Relaxed point defects in Cu2ZnSiTe4 (I-4)

Each is one defect in a periodic cell, named by the atoms that it adds and removes. Nearby atoms may have rearranged, and its site needn't be the most stable one. Unless it was free, the lattice is the bulk crystal's, which may come from another functional.

One Te vacancy (Cu12Si6Te23Zn6, charge -2), relaxed in r2SCAN+rVV10:
47
Lattice="2.9774 -8.9322 -5.905 2.9774 8.9322 -5.905 8.9322 -2.9774 5.905" pbc="T T T"
Cu 6.088 -2.949 -8.772
Cu 5.877 2.781 -8.83
Te 7.538 -1.31 -7.504
Te 4.656 -4.462 -7.312
Te 4.486 1.403 -7.254
Cu 8.925 -2.872 -5.999
Cu 3.074 -3.027 -5.878
Si 6.034 -0.13 -5.9
Cu 14.805 -3.027 -5.811
Cu 2.997 2.951 -5.838
Si 5.982 -6.093 -5.726
Zn 4.245 -7.445 -4.505
Te 7.603 -4.47 -4.485
Te 13.426 -4.599 -4.388
Te 4.496 -1.504 -4.367
Te 10.459 -1.466 -4.446
Te 7.519 1.393 -4.449
Te 4.495 4.489 -4.425
Zn 6.023 2.935 -2.955
Cu 8.914 -5.982 -2.893
Zn 6.048 -3.08 -2.932
Zn 11.925 -3.028 -2.929
Cu 8.966 -0.054 -2.921
Cu 3.048 -0.015 -2.894
Te 7.463 -7.604 -1.585
Te 4.447 -4.622 -1.512
Te 7.54 4.496 -1.467
Te 10.433 -10.449 -1.428
Te 10.412 -4.556 -1.408
Te 7.509 -1.508 -1.393
Te 1.584 -1.438 -1.352
Te 10.419 1.44 -1.438
Te 4.518 1.464 -1.432
Cu 6.063 -6.071 -0.055
Si 8.949 -8.888 -0.026
Si 3.086 -3.016 0.039
Si 8.976 -3.023 0.039
Si 8.925 2.935 0.024
Cu 5.923 -0.096 0.096
Te 10.54 -7.544 1.493
Te 7.427 -4.469 1.475
Te 10.471 -1.563 1.53
Te 7.419 1.486 1.506
Te 4.299 -1.433 1.58
Cu 5.954 -2.901 2.884
Zn 9.015 -5.945 3.006
Zn 9.01 0.05 3.028

One Te vacancy (Cu12Si6Te23Zn6, charge -1, atomic moments summing to 0.6 μB), relaxed in r2SCAN+rVV10:
47
Lattice="2.9774 -8.9322 -5.905 2.9774 8.9322 -5.905 8.9322 -2.9774 5.905" pbc="T T T"
Cu 6.131 -2.944 -8.772
Cu 5.857 2.898 -8.757
Te 7.548 -1.298 -7.497
Te 4.641 -4.444 -7.353
Te 4.504 1.405 -7.279
Cu 8.913 -2.893 -5.998
Cu 3.068 -3.006 -5.909
Si 6.041 -0.115 -5.891
Si 5.921 -6.052 -5.785
Cu 3.014 2.945 -5.846
Zn 4.116 -7.342 -4.558
Te 7.551 -4.518 -4.485
Te 13.447 -4.602 -4.362
Te 4.495 -1.501 -4.386
Te 10.454 -1.468 -4.445
Te 7.509 1.398 -4.421
Te 4.503 4.466 -4.414
Cu 8.911 -5.993 -2.903
Zn 6.038 -3.067 -2.938
Zn 11.917 -3.023 -2.936
Cu 8.965 -0.056 -2.922
Cu 3.049 -0.026 -2.905
Zn 6.007 2.926 -2.911
Te 7.474 -7.606 -1.565
Te 4.483 -4.602 -1.468
Te 10.461 -10.441 -1.426
Te 10.399 -4.545 -1.431
Te 1.624 -1.478 -1.359
Te 7.501 -1.504 -1.402
Te 4.467 1.441 -1.394
Te 10.428 1.424 -1.44
Te 7.546 4.488 -1.448
Si 8.951 -8.899 -0.018
Cu 6.071 -6.085 -0.028
Si 8.969 -3.021 0.033
Si 8.948 2.93 0.018
Cu 11.819 5.832 0.009
Si 3.11 -3.022 0.086
Cu 5.922 -0.107 0.104
Te 10.554 -7.522 1.471
Te 7.444 -4.479 1.483
Te 10.487 -1.577 1.512
Te 7.434 1.494 1.494
Te 4.33 -1.441 1.62
Cu 5.98 -2.929 2.911
Zn 9.013 -5.957 3.015
Zn 9.02 0.034 2.988

One Te vacancy (Cu12Si6Te23Zn6, charge -3, atomic moments summing to 0.6 μB), relaxed in r2SCAN+rVV10:
47
Lattice="2.9774 -8.9322 -5.905 2.9774 8.9322 -5.905 8.9322 -2.9774 5.905" pbc="T T T"
Cu 5.913 -0.026 -11.685
Cu 5.884 2.747 -8.867
Cu 6.081 -2.967 -8.753
Te 7.531 -1.312 -7.498
Te 4.643 -4.48 -7.289
Te 4.476 1.411 -7.254
Cu 8.943 -2.865 -6.001
Cu 3.063 -3.03 -5.861
Si 6.026 -0.123 -5.896
Cu 3.009 2.977 -5.832
Si 5.983 -6.12 -5.712
Zn 4.284 -7.466 -4.462
Te 7.622 -4.473 -4.513
Te 13.442 -4.587 -4.384
Te 4.492 -1.504 -4.359
Te 10.456 -1.451 -4.444
Te 7.514 1.401 -4.44
Te 4.51 4.522 -4.438
Zn 6.032 -3.138 -2.956
Zn 6.006 2.961 -2.959
Cu 8.912 -5.984 -2.899
Zn 11.92 -3.026 -2.931
Cu 8.952 -0.056 -2.905
Cu 3.033 -0.01 -2.892
Te 7.436 -7.585 -1.591
Te 4.466 -4.73 -1.592
Te 7.559 4.498 -1.472
Te 10.448 -10.478 -1.408
Te 10.407 -4.559 -1.404
Te 7.484 -1.533 -1.406
Te 1.544 -1.413 -1.358
Te 10.419 1.449 -1.438
Te 4.531 1.458 -1.444
Si 8.949 -8.875 -0.052
Cu 6.054 -6.075 -0.067
Si 3.148 -2.971 0.009
Si 8.965 -3.022 0.04
Si 8.929 2.937 0.042
Cu 5.92 -0.103 0.099
Te 10.516 -7.537 1.51
Te 7.403 -4.464 1.459
Te 10.472 -1.551 1.516
Te 7.421 1.471 1.512
Te 4.304 -1.376 1.634
Cu 5.962 -2.88 2.88
Zn 9.012 -5.924 2.995
Zn 9.003 0.026 3.046

One Cu vacancy (Cu11Si6Te24Zn6, charge -1), relaxed in r2SCAN+rVV10:
47
Lattice="2.9774 -8.9322 -5.905 2.9774 8.9322 -5.905 8.9322 -2.9774 5.905" pbc="T T T"
Cu 5.949 -2.982 -8.859
Te 4.517 -4.45 -7.35
Te 7.4 -1.52 -7.363
Te 4.643 1.536 -7.445
Cu 3.05 2.932 -5.966
Si 5.958 -5.991 -5.894
Cu 8.938 -2.977 -5.899
Si 5.918 -0.013 -5.919
Cu 3.014 -8.865 -5.844
Te 7.475 -4.511 -4.451
Te 7.459 1.437 -4.457
Te 4.445 4.517 -4.459
Te 4.388 -7.252 -4.374
Te 13.423 -4.496 -4.437
Te 4.445 -1.474 -4.431
Te 10.403 -1.449 -4.442
Zn 5.876 -8.891 -2.999
Cu 2.977 -0.012 -2.962
Cu 8.924 -0.001 -2.955
Zn 5.958 2.979 -2.966
Cu 8.936 -5.953 -2.95
Zn 5.921 -3.047 -2.909
Zn 11.937 -2.945 -2.899
Te 10.373 -10.429 -1.45
Te 7.461 -7.418 -1.478
Te 4.278 -4.529 -1.538
Te 7.483 -1.494 -1.471
Te 4.434 1.453 -1.471
Te 10.396 1.466 -1.477
Te 7.497 4.488 -1.464
Te 10.399 -4.51 -1.442
Te 1.515 -1.433 -1.435
Cu 5.892 -5.916 -0.056
Si 8.926 -8.89 0.01
Si 2.999 -2.971 -0.024
Si 8.941 -2.99 -0.005
Cu 5.965 -0.01 0.002
Si 8.954 2.975 -0.008
Cu 11.87 -6.02 0.069
Te 7.401 -4.427 1.439
Te 10.474 -1.528 1.433
Te 10.469 -7.606 1.538
Te 4.472 -1.507 1.473
Te 7.433 1.532 1.461
Zn 8.98 -5.958 2.907
Cu 5.959 -2.96 2.942
Zn 8.958 -0.01 2.955

One Zn vacancy (Cu12Si6Te24Zn5, charge -2), relaxed in r2SCAN+rVV10:
47
Lattice="2.9774 -8.9322 -5.905 2.9774 8.9322 -5.905 8.9322 -2.9774 5.905" pbc="T T T"
Cu 5.994 -3.056 -8.924
Zn 8.926 -0.028 -8.864
Cu 5.937 2.987 -8.832
Te 4.507 -4.46 -7.366
Te 7.412 -1.565 -7.381
Te 4.529 1.492 -7.323
Cu 9.012 -3.063 -5.969
Si 5.974 -6.028 -5.946
Cu 2.986 -2.981 -5.904
Si 6.057 0.002 -5.873
Si 11.892 -0.004 -5.906
Si 5.887 5.95 -5.869
Cu 8.851 2.918 -5.821
Cu 3.062 3.051 -5.824
Te 7.452 -4.519 -4.463
Te 10.39 -1.471 -4.452
Te 4.45 -1.429 -4.458
Te 4.419 -7.397 -4.428
Te 13.45 -4.528 -4.439
Te 7.308 1.513 -4.315
Te 4.632 4.439 -4.332
Cu 8.916 -5.968 -2.965
Zn 5.936 -2.987 -2.959
Zn 11.949 -2.981 -2.954
Cu 8.92 0.051 -3.008
Cu 3.05 0.06 -2.915
Zn 11.888 2.998 -2.935
Cu 8.838 5.936 -2.909
Te 4.504 1.647 -1.581
Te 7.41 4.309 -1.585
Te 10.347 -10.452 -1.47
Te 10.367 -4.492 -1.468
Te 7.488 -1.452 -1.478
Te 1.552 -1.432 -1.486
Te 7.452 -7.411 -1.437
Te 4.406 -4.472 -1.435
Te 10.405 1.454 -1.431
Cu 5.89 0.079 -0.08
Si 8.918 3.038 -0.054
Si 8.921 -2.968 0.001
Cu 0.002 0.001 -0.004
Te 4.498 -1.5 1.415
Te 7.425 1.546 1.428
Te 10.43 -7.48 1.468
Te 7.383 -4.405 1.467
Te 10.463 -1.526 1.46
Zn 8.919 0.007 2.936

One Si vacancy (Cu12Si5Te24Zn6, charge -4), loosely relaxed in r2SCAN+rVV10:
47
Lattice="2.9774 -8.9322 -5.905 2.9774 8.9322 -5.905 8.9322 -2.9774 5.905" pbc="T T T"
Cu 5.941 -0.009 -11.733
Cu 6.064 -2.958 -8.823
Zn 8.868 -0.195 -8.796
Cu 5.835 2.975 -8.833
Te 4.533 -4.44 -7.37
Te 7.321 -1.444 -7.275
Te 4.576 1.451 -7.286
Cu 8.839 -2.973 -5.972
Cu 3.055 2.943 -5.957
Si 5.959 -5.996 -5.907
Cu 3.022 -2.915 -5.873
Si 11.868 0.006 -5.889
Si 5.962 5.908 -5.902
Cu 8.906 2.902 -5.816
Te 4.504 -1.369 -4.543
Te 10.327 -1.445 -4.485
Te 7.389 1.344 -4.539
Te 4.446 -7.394 -4.385
Te 7.427 -4.51 -4.427
Te 13.396 -4.505 -4.351
Te 4.469 4.485 -4.431
Zn 5.75 -2.932 -3.024
Cu 2.992 -0.107 -2.987
Cu 8.913 0.096 -2.988
Zn 6.134 2.918 -3.048
Cu 8.925 -5.943 -2.947
Zn 11.942 -2.752 -2.899
Zn 11.927 2.957 -2.935
Te 7.469 -7.449 -1.493
Te 10.393 -4.449 -1.489
Te 7.496 -1.496 -1.529
Te 4.424 1.474 -1.527
Te 10.383 -10.446 -1.44
Te 4.417 -4.543 -1.442
Te 1.52 -1.468 -1.412
Te 10.399 1.452 -1.421
Te 7.479 4.508 -1.429
Cu 5.988 0.012 -0.065
Si 8.931 -2.971 -0.013
Si 8.973 3.019 -0.013
Te 10.453 -7.452 1.404
Te 4.526 -1.529 1.408
Te 7.432 1.55 1.443
Te 7.421 -4.446 1.456
Te 10.467 -1.536 1.46
Cu 5.958 -2.978 2.949
Zn 8.961 -0.001 2.952

One Si vacancy (Cu12Si5Te24Zn6, charge -2), relaxed in r2SCAN+rVV10:
47
Lattice="2.9774 -8.9322 -5.905 2.9774 8.9322 -5.905 8.9322 -2.9774 5.905" pbc="T T T"
Cu 5.941 -0.01 -11.754
Cu 6.035 -2.98 -8.856
Cu 5.872 2.975 -8.851
Zn 8.857 -0.127 -8.785
Te 4.519 -4.441 -7.373
Te 7.301 -1.477 -7.315
Te 4.601 1.479 -7.314
Si 5.972 -5.984 -5.92
Cu 8.849 -2.957 -5.939
Cu 3.019 -2.922 -5.862
Si 11.878 0.005 -5.882
Cu 3.045 2.951 -5.936
Si 5.963 5.927 -5.885
Cu 8.904 2.928 -5.839
Te 4.523 -1.345 -4.607
Te 7.413 1.367 -4.563
Te 10.336 -1.452 -4.452
Te 4.445 -7.388 -4.418
Te 7.424 -4.482 -4.422
Te 13.407 -4.52 -4.386
Te 4.49 4.458 -4.415
Cu 8.915 -5.935 -2.952
Zn 5.732 -2.901 -3.019
Cu 3.004 -0.132 -3.007
Cu 8.902 0.079 -2.991
Zn 6.156 2.893 -2.993
Zn 11.966 -2.834 -2.882
Zn 11.924 2.966 -2.925
Te 7.472 -7.433 -1.478
Te 10.387 -4.464 -1.48
Te 7.488 -1.49 -1.524
Te 4.425 1.457 -1.533
Te 10.375 -10.451 -1.439
Te 4.417 -4.518 -1.443
Te 1.528 -1.465 -1.42
Te 10.386 1.445 -1.439
Te 7.48 4.524 -1.423
Cu 5.968 -0.004 -0.055
Si 8.924 -2.971 -0.002
Si 8.943 2.996 0.011
Te 10.457 -7.45 1.425
Te 4.512 -1.513 1.447
Te 7.418 -4.446 1.459
Te 10.487 -1.542 1.457
Te 7.407 1.532 1.456
Cu 5.958 -2.982 2.944
Zn 8.954 -0.013 2.959

One Si vacancy (Cu12Si5Te24Zn6, charge -3, atomic moments summing to 0.7 μB), relaxed in r2SCAN+rVV10:
47
Lattice="2.9774 -8.9322 -5.905 2.9774 8.9322 -5.905 8.9322 -2.9774 5.905" pbc="T T T"
Cu 5.942 -0.007 -11.744
Cu 6.044 -2.97 -8.842
Zn 8.87 -0.159 -8.799
Cu 5.86 2.978 -8.844
Te 4.523 -4.441 -7.369
Te 7.312 -1.461 -7.304
Te 4.584 1.466 -7.311
Si 5.969 -5.99 -5.919
Cu 8.846 -2.956 -5.941
Cu 3.02 -2.922 -5.86
Si 11.872 0.004 -5.888
Cu 3.05 2.949 -5.935
Si 5.961 5.921 -5.898
Cu 8.907 2.916 -5.823
Te 4.516 -1.355 -4.574
Te 7.401 1.353 -4.553
Te 10.339 -1.447 -4.456
Te 4.448 -7.39 -4.403
Te 7.423 -4.497 -4.425
Te 13.402 -4.519 -4.376
Te 4.486 4.473 -4.418
Cu 8.919 -5.939 -2.952
Zn 5.74 -2.916 -3.022
Cu 3 -0.119 -3
Cu 8.904 0.089 -2.987
Zn 6.152 2.906 -3.019
Zn 11.95 -2.823 -2.888
Zn 11.925 2.966 -2.929
Te 7.469 -7.439 -1.485
Te 10.383 -4.466 -1.475
Te 7.488 -1.491 -1.527
Te 4.427 1.466 -1.533
Te 10.379 -10.448 -1.44
Te 4.421 -4.527 -1.439
Te 1.523 -1.462 -1.417
Te 10.394 1.447 -1.431
Te 7.476 4.52 -1.422
Cu 5.98 0.007 -0.062
Si 8.924 -2.967 -0.011
Si 8.955 3.003 -0.003
Te 10.449 -7.453 1.417
Te 4.522 -1.521 1.422
Te 7.42 1.541 1.45
Te 7.421 -4.442 1.457
Te 10.472 -1.541 1.459
Cu 5.957 -2.98 2.947
Zn 8.957 -0.007 2.954

One Si vacancy (Cu12Si5Te24Zn6, charge -1, atomic moments summing to 0.7 μB), relaxed in r2SCAN+rVV10:
47
Lattice="2.9774 -8.9322 -5.905 2.9774 8.9322 -5.905 8.9322 -2.9774 5.905" pbc="T T T"
Cu 5.953 -0.016 -11.768
Cu 6.018 -2.981 -8.845
Zn 8.845 -0.134 -8.762
Cu 5.89 2.962 -8.822
Te 4.515 -4.454 -7.368
Te 7.291 -1.508 -7.283
Te 4.592 1.466 -7.287
Si 5.966 -5.992 -5.912
Cu 2.995 -2.958 -5.857
Cu 8.87 -2.965 -5.933
Si 11.887 -0.011 -5.885
Cu 3.028 2.967 -5.949
Si 5.966 5.957 -5.889
Cu 8.898 2.929 -5.836
Te 4.48 -1.388 -4.583
Te 7.382 1.363 -4.589
Te 4.441 -7.407 -4.407
Te 7.445 -4.508 -4.43
Te 13.417 -4.515 -4.395
Te 10.353 -1.452 -4.441
Te 4.48 4.481 -4.432
Zn 5.814 -2.92 -3.03
Cu 3.008 -0.07 -3.011
Cu 8.906 0.098 -3.019
Zn 6.151 2.928 -3.019
Cu 8.915 -5.961 -2.948
Zn 11.962 -2.872 -2.859
Te 7.467 -7.443 -1.463
Te 10.374 -4.488 -1.472
Te 7.486 -1.458 -1.532
Te 1.546 -1.442 -1.451
Te 4.443 1.476 -1.534
Te 10.382 1.466 -1.46
Te 10.381 -10.459 -1.441
Te 4.425 -4.501 -1.447
Te 7.489 4.53 -1.435
Cu 5.955 0.001 -0.052
Si 8.924 -2.96 -0.02
Si 8.938 2.999 0.017
Te 7.419 -4.426 1.442
Te 10.475 -1.524 1.441
Te 10.456 -7.478 1.458
Te 4.51 -1.502 1.461
Te 7.412 1.524 1.455
Cu 5.963 -2.976 2.938
Zn 8.946 -5.945 2.973
Zn 8.944 -0.014 2.966

One interstitial Te atom (Cu12Si6Te25Zn6, charge -2), loosely relaxed in r2SCAN+rVV10:
49
Lattice="2.9774 -8.9322 -5.905 2.9774 8.9322 -5.905 8.9322 -2.9774 5.905" pbc="T T T"
Zn 9.03 -0.07 -8.811
Cu 6.129 -2.906 -8.641
Te 4.561 -4.484 -7.374
Te 7.597 -1.532 -7.163
Te 4.58 1.586 -7.217
Si 6.013 -5.918 -5.853
Cu 3.043 -2.983 -5.948
Si 6.029 -0.007 -5.86
Si 5.898 5.908 -5.888
Cu 9.112 -3.136 -5.833
Si 11.964 -0.073 -5.842
Cu 8.812 3.015 -5.695
Te 4.275 4.562 -4.488
Te 4.564 -7.372 -4.37
Te 7.558 -4.527 -4.369
Te 10.538 -1.587 -4.404
Te 4.458 -1.448 -4.439
Te 7.415 1.416 -4.291
Te 11.719 -6.065 -4.231
Te 13.88 -4.23 -4.231
Te 9.549 -8.072 -3.948
Cu 9.05 -0.115 -3.05
Cu 3 0.049 -3
Zn 5.83 3.131 -3.038
Cu 3.022 -5.969 -2.921
Zn 5.978 -2.991 -2.94
Zn 12.131 -2.956 -2.853
Cu 8.723 -5.994 -2.659
Te 10.519 1.417 -1.658
Te 7.495 4.538 -1.666
Te 1.598 -1.478 -1.534
Te 7.548 -1.478 -1.499
Te 4.411 1.545 -1.506
Te 4.443 -4.504 -1.417
Te 10.392 -4.472 -1.446
Te 10.416 -10.592 -1.323
Te 7.334 -7.477 -1.149
Si 8.248 2.239 -0.712
Cu 6.61 0.69 -0.543
Si 8.951 -2.967 0.016
Cu 11.823 0.002 0.002
Cu 0.271 0.059 -0.032
Te 4.458 -1.501 1.289
Te 10.547 -7.507 1.431
Te 7.428 -4.365 1.492
Te 10.385 -1.466 1.491
Zn 9.009 -5.939 2.847
Cu 5.943 -2.829 2.865
Zn 8.774 -0.027 2.997

One interstitial Te atom (Cu12Si6Te25Zn6, charge -1, atomic moments summing to 0.7 μB), relaxed in r2SCAN+rVV10:
49
Lattice="2.9774 -8.9322 -5.905 2.9774 8.9322 -5.905 8.9322 -2.9774 5.905" pbc="T T T"
Zn 9.033 -0.072 -8.81
Cu 5.996 2.964 -8.825
Cu 6.12 -2.895 -8.672
Te 4.57 -4.45 -7.342
Te 7.578 -1.526 -7.178
Te 4.584 1.585 -7.222
Cu 3.029 -2.977 -5.916
Si 6.021 -0.007 -5.851
Si 5.884 5.914 -5.898
Si 6.02 -5.931 -5.842
Cu 9.089 -3.151 -5.842
Si 11.949 -0.053 -5.834
Cu 8.792 3.019 -5.708
Te 4.272 4.56 -4.49
Te 4.553 -7.373 -4.364
Te 7.57 -4.546 -4.357
Te 10.535 -1.603 -4.424
Te 4.468 -1.455 -4.429
Te 13.864 -4.209 -4.271
Te 7.415 1.416 -4.293
Te 11.742 -6.063 -4.233
Te 9.602 -8.095 -3.911
Cu 9.057 -0.125 -3.072
Cu 3.008 0.035 -2.995
Zn 5.829 3.129 -3.023
Zn 5.975 -3.004 -2.93
Zn 12.114 -2.952 -2.83
Cu 8.76 -6.011 -2.666
Te 10.506 1.406 -1.67
Te 7.509 4.524 -1.654
Te 1.582 -1.47 -1.54
Te 7.551 -1.475 -1.516
Te 4.408 1.538 -1.5
Te 10.398 -10.558 -1.357
Te 4.429 -4.497 -1.419
Te 10.391 -4.468 -1.424
Te 7.321 -7.466 -1.156
Si 8.254 2.228 -0.713
Cu 6.608 0.677 -0.506
Cu 0.256 0.091 -0.053
Si 8.942 -2.956 0.019
Cu 11.823 0.007 -0.008
Te 4.447 -1.508 1.281
Te 10.537 -7.505 1.448
Te 7.424 -4.375 1.473
Te 10.412 -1.48 1.48
Cu 5.944 -2.837 2.844
Zn 8.995 -5.931 2.853
Zn 8.878 -0.019 3.028

Te in place of one Cu atom (Cu11Si6Te25Zn6, charge +3), relaxed in r2SCAN+rVV10:
48
Lattice="2.9774 -8.9322 -5.905 2.9774 8.9322 -5.905 8.9322 -2.9774 5.905" pbc="T T T"
Cu 5.993 -3.027 -8.836
Zn 8.991 -0.084 -8.754
Cu 5.921 3.014 -8.821
Te 7.379 -1.529 -7.362
Te 4.515 1.518 -7.368
Te 4.494 -4.437 -7.345
Si 6.061 -5.879 -5.975
Cu 8.94 -2.964 -5.917
Cu 2.981 -2.942 -5.899
Si 5.964 0.014 -5.914
Si 11.813 0.084 -5.853
Cu 2.977 2.95 -5.904
Cu 8.917 2.987 -5.846
Si 6.025 5.845 -5.839
Te 4.469 -1.446 -4.466
Te 7.504 -4.48 -4.427
Te 10.362 -1.444 -4.44
Te 7.464 1.442 -4.441
Te 4.419 4.476 -4.45
Te 4.633 -7.207 -4.27
Te 13.185 -4.736 -4.237
Zn 5.982 -2.945 -2.952
Cu 3.047 0.03 -2.992
Cu 8.911 -0.001 -2.956
Zn 11.84 2.889 -3.025
Zn 5.945 2.958 -2.979
Cu 8.866 5.931 -2.989
Cu 8.922 -5.93 -2.939
Zn 11.824 -2.898 -2.87
Te 10.122 -10.174 -1.685
Te 1.803 -1.726 -1.672
Te 7.451 -7.35 -1.452
Te 4.472 -4.508 -1.468
Te 7.489 -1.452 -1.45
Te 4.453 1.449 -1.454
Te 10.384 1.421 -1.469
Te 7.446 4.495 -1.483
Te 10.352 -4.49 -1.43
Si 8.856 2.908 -0.107
Si 8.917 -2.967 0.01
Te 0.012 -0.018 -0.025
Cu 5.964 -0.014 0.002
Te 10.471 -7.491 1.428
Te 4.479 -1.518 1.445
Te 7.414 -4.407 1.482
Te 10.468 -1.549 1.465
Te 7.375 1.555 1.461
Zn 9.02 0.076 2.842

Te in place of one Cu atom (Cu11Si6Te25Zn6, charge +1), loosely relaxed in r2SCAN+rVV10:
48
Lattice="2.9774 -8.9322 -5.905 2.9774 8.9322 -5.905 8.9322 -2.9774 5.905" pbc="T T T"
Cu 6.042 -3.007 -8.809
Te 7.442 -1.449 -7.41
Te 4.578 1.567 -7.385
Te 4.572 -4.423 -7.301
Cu 3.029 -2.921 -5.882
Cu 8.975 -2.889 -5.949
Si 5.998 0.028 -5.923
Cu 2.992 2.939 -5.904
Si 6.051 5.835 -5.891
Si 6.09 -5.867 -5.837
Cu 8.964 3.005 -5.838
Te 4.557 -7.287 -4.518
Te 10.392 -1.391 -4.455
Te 4.436 4.49 -4.458
Te 7.593 -4.389 -4.436
Te 4.503 -1.402 -4.442
Te 7.49 1.46 -4.429
Te 13.067 -4.814 -4.147
Zn 5.949 -8.838 -2.997
Cu 3.052 -5.94 -3.011
Cu 3.079 0.09 -2.969
Zn 11.88 2.9 -2.969
Zn 5.963 2.974 -2.96
Cu 8.819 5.929 -3.009
Cu 8.954 -5.903 -2.937
Zn 5.991 -2.969 -2.948
Cu 8.916 0 -2.93
Zn 11.817 -2.816 -2.826
Te 10.106 -10.191 -1.651
Te 1.845 -1.714 -1.675
Te 7.447 -7.32 -1.467
Te 4.514 -4.558 -1.478
Te 7.468 4.486 -1.45
Te 10.374 -4.458 -1.4
Te 7.487 -1.463 -1.433
Te 10.372 1.431 -1.433
Te 4.475 1.502 -1.419
Te 11.363 5.385 -0.365
Si 8.868 -8.789 0.035
Si 8.912 -2.967 0.047
Cu 5.909 -0.067 0.002
Si 8.779 2.835 -0.016
Te 10.485 -7.465 1.442
Te 4.427 -1.54 1.445
Te 7.427 -4.402 1.531
Te 10.466 -1.531 1.488
Te 7.313 1.435 1.505
Zn 9.038 0.066 2.952

Te in place of one Zn atom (Cu12Si6Te25Zn5, charge +1, atomic moments summing to 0.7 μB), loosely relaxed in r2SCAN+rVV10:
48
Lattice="2.9774 -8.9322 -5.905 2.9774 8.9322 -5.905 8.9322 -2.9774 5.905" pbc="T T T"
Cu 5.848 -2.888 -8.797
Cu 5.924 3.003 -8.816
Te 7.461 -1.572 -7.4
Te 4.516 -4.442 -7.325
Te 4.55 1.51 -7.322
Si 6.032 -0.058 -5.956
Cu 2.984 -8.902 -5.909
Cu 8.999 -3.052 -5.938
Cu 3.027 -2.939 -5.854
Si 5.918 -5.906 -5.778
Te 4.208 4.821 -4.657
Te 7.733 1.332 -4.62
Te 13.414 -4.439 -4.451
Te 10.421 -1.485 -4.47
Te 4.388 -7.389 -4.382
Te 7.495 -4.463 -4.398
Te 4.486 -1.394 -4.404
Te 5.382 2.483 -3.46
Zn 5.969 -8.915 -2.95
Cu 8.985 -0.071 -2.958
Cu 8.985 -5.892 -2.939
Zn 11.924 -2.95 -2.91
Zn 5.98 -2.943 -2.917
Cu 2.949 0.034 -2.947
Cu 8.894 5.864 -2.888
Te 10.352 -10.468 -1.464
Te 7.552 -7.409 -1.506
Te 4.425 -4.465 -1.462
Te 1.479 -1.447 -1.515
Te 10.35 1.479 -1.515
Te 7.438 4.355 -1.498
Te 10.418 -4.469 -1.415
Te 7.518 -1.447 -1.428
Te 4.256 1.237 -1.088
Cu 6.068 -5.884 -0.088
Si 3.019 -2.872 -0.071
Cu 11.889 0.027 -0.062
Si 8.953 -8.928 -0.001
Si 8.977 -2.951 0.024
Si 8.945 3.008 -0.015
Cu 6.088 -0.062 0.165
Te 10.468 -7.479 1.456
Te 7.44 -4.385 1.459
Te 4.515 -1.565 1.526
Te 10.465 -1.465 1.47
Te 7.481 1.581 1.517
Zn 8.916 -5.979 2.904
Zn 8.929 -0.004 3.001

Cu in place of one Te atom (Cu13Si6Te23Zn6, charge -1), loosely relaxed in r2SCAN+rVV10:
48
Lattice="2.9774 -8.9322 -5.905 2.9774 8.9322 -5.905 8.9322 -2.9774 5.905" pbc="T T T"
Cu 5.984 -0.022 -11.661
Zn 6.987 0.308 -9.377
Cu 6.083 -2.754 -8.957
Cu 5.976 2.688 -8.827
Te 4.636 -4.246 -7.515
Te 7.507 -1.348 -7.383
Te 4.452 1.428 -7.269
Si 5.849 -5.872 -5.905
Cu 3.061 -2.964 -5.939
Cu 9.064 -2.953 -5.934
Si 5.963 -0.056 -5.835
Cu 2.965 3.005 -5.849
Cu 4.059 -6.881 -5.052
Te 13.317 -4.517 -4.506
Te 7.533 -4.444 -4.534
Te 10.458 -1.391 -4.458
Te 4.481 4.551 -4.464
Te 4.442 -1.466 -4.367
Te 7.484 1.465 -4.447
Zn 6.023 -3.037 -2.962
Cu 8.861 -5.951 -2.945
Zn 11.853 -3.008 -2.942
Cu 3.011 0.034 -2.9
Cu 8.918 -0.006 -2.943
Zn 5.948 2.985 -2.95
Te 7.485 -7.599 -1.582
Te 4.479 -4.608 -1.519
Te 10.424 1.457 -1.496
Te 7.569 4.51 -1.533
Te 10.545 -10.404 -1.398
Te 10.349 -4.525 -1.443
Te 7.461 -1.461 -1.423
Te 1.614 -1.44 -1.355
Te 4.422 1.543 -1.421
Cu 6.09 -6.047 -0.06
Si 9.002 -8.864 -0.04
Si 3.129 -3.003 0.027
Si 8.945 -2.971 0.009
Si 8.887 2.911 -0.046
Cu 5.852 -0.056 0.063
Te 10.671 -7.591 1.465
Te 7.481 -4.472 1.471
Te 10.45 -1.523 1.502
Te 7.366 1.517 1.452
Te 4.336 -1.437 1.606
Cu 6.052 -2.88 2.898
Zn 9.098 -5.965 2.978
Zn 9 0.131 2.963

Cu in place of one Te atom (Cu13Si6Te23Zn6, charge -3), loosely relaxed in r2SCAN+rVV10:
48
Lattice="2.9774 -8.9322 -5.905 2.9774 8.9322 -5.905 8.9322 -2.9774 5.905" pbc="T T T"
Zn 7.791 -0.046 -9.484
Cu 5.663 2.083 -9.217
Cu 5.991 -2.877 -8.913
Te 4.601 -4.354 -7.382
Te 7.405 -1.467 -7.312
Te 4.367 1.394 -7.2
Cu 9.159 -2.852 -5.996
Si 6.058 -5.915 -5.87
Cu 3.021 -3.041 -5.804
Si 5.903 -0.083 -5.798
Cu 2.944 3.073 -5.812
Cu 3.226 -8.417 -5.361
Te 7.758 -4.41 -4.613
Te 13.401 -4.427 -4.479
Te 7.47 1.462 -4.473
Te 4.512 4.622 -4.509
Te 10.457 -1.37 -4.407
Cu 4.765 -6.731 -4.308
Te 4.448 -1.529 -4.265
Zn 6.041 -3.29 -3.007
Zn 5.953 3.048 -3.026
Cu 8.895 -5.994 -2.938
Zn 11.828 -3.062 -2.907
Cu 2.94 0.006 -2.868
Cu 8.841 -0.022 -2.908
Te 4.605 -5.243 -2.118
Te 7.46 -7.615 -1.579
Te 4.499 1.523 -1.514
Te 10.364 1.479 -1.472
Te 7.598 4.522 -1.548
Te 10.342 -4.585 -1.371
Te 7.381 -1.552 -1.437
Te 10.539 -10.423 -1.295
Te 1.438 -1.271 -1.25
Si 3.225 -2.963 -0.233
Cu 6.036 -6.064 -0.142
Si 8.984 -8.826 -0.011
Si 8.906 -2.991 0.017
Si 8.927 2.979 0.021
Cu 5.849 -0.033 0.075
Te 7.326 -4.416 1.427
Te 10.434 -1.533 1.481
Te 7.422 1.491 1.476
Te 10.528 -7.58 1.615
Te 4.215 -1.312 1.615
Cu 6.001 -2.753 2.927
Zn 8.987 -5.814 3.045
Zn 8.997 0.049 3.029
